Relaxed surfaces of ZnIn2Te4 (I-4)

Miller indices refer to the conventional cell with roughly a = 6.1 Å, c = 12.2 Å. A slab's termination, or an adsorbate's site, needn't be the most stable one. Unless it was free, the lattice is the bulk crystal's, which may come from another functional.

A (101) slab (6 In, 12 Te and 3 Zn atoms), relaxed in r2SCAN+rVV10 with the first 9 atoms held:
21
Lattice="6.1549 0 0 -3.0774 6.8984 0 0 0 29.6913" pbc="T T F"
Te -1.447 3.276 11.504
Te 1.765 6.342 12.678
Zn 3.077 4.153 13.408
Te 1.447 2.105 13.854
In 3.077 0.017 14.785
Te -1.765 4.888 15.596
In 0 2.78 16.163
Te 4.707 0.53 17.013
Te 1.765 3.596 18.187
Te 4.77 2.12 7.032
Te 1.491 4.898 8.314
Zn 5.803 0.299 8.434
In 3.189 2.79 9.128
Te 1.451 0.812 10.226
In 0.006 5.478 10.612
Zn 3.125 1.471 18.889
Te -1.467 6.197 19.298
In 0.075 4.051 20.372
In 2.728 6.655 21.135
Te 4.359 2.112 21.201
Te 1.559 4.717 22.623

A (110) slab (8 In, 16 Te and 4 Zn atoms), relaxed in r2SCAN+rVV10 with the first 14 atoms held:
28
Lattice="7.5537 0 0 -2.5386 7.1143 0 0 0 29.8919" pbc="T T F"
Te -0.137 2.642 11.522
Zn 0 0 11.746
In 2.508 3.557 11.746
Te 2.481 6.355 11.971
Te -1.074 6.356 13.827
In -1.269 3.557 13.922
Te 3.714 2.432 14.018
Te 2.371 6.199 15.874
In 0 0 16.099
Zn 2.508 3.557 16.099
Te -0.027 2.798 16.323
Te 3.972 2.799 18.179
In 3.777 0 18.275
Te -1.332 5.99 18.37
Te 0.104 2.785 6.671
Te 2.331 6.245 7.18
Zn 2.128 3.687 7.864
In 7.24 0.471 7.966
Te 3.965 2.804 9.424
In 3.704 0.005 9.619
Te -1.38 5.942 9.623
Te -0.095 2.587 20.138
In 2.503 3.546 20.509
Zn -2.511 7.078 20.56
Te 2.478 6.35 20.668
In 5.911 3.885 22.083
Te 3.691 2.456 22.745
Te -1.155 6.455 22.669

A (103) slab (8 In, 16 Te and 4 Zn atoms), relaxed in r2SCAN+rVV10 with the first 12 atoms held:
28
Lattice="6.1549 0 0 -3.0774 11.1064 0 0 0 27.1446" pbc="T T F"
In 3.077 4.306 10.969
Te 1.313 6.417 11.523
In 3.077 8.58 11.824
Te 1.447 10.854 12.051
Zn 0 1.748 12.68
Te 4.842 4.011 13.132
Te -1.447 7.921 14.013
In 0 10.296 14.39
Te 1.313 1.301 14.944
In 3.077 3.464 15.246
Te 1.447 5.738 15.472
Zn 3.077 7.738 16.101
Te 1.391 7.058 6.973
Te 4.683 0.531 7.272
In 2.645 9.199 7.971
Te 4.477 4.807 8.564
In -0.336 2.404 8.852
Zn 0.074 6.779 9.183
Te -1.324 9.077 9.674
Te 1.708 1.851 10.598
Te 1.79 10.039 16.534
Te 4.744 2.817 17.389
In 0.066 5.209 17.92
In -0.405 9.685 18.227
Te -1.817 7.301 18.401
Zn 2.671 2.786 19.009
Te 1.523 0.57 19.567
Te 1.667 4.859 20.078
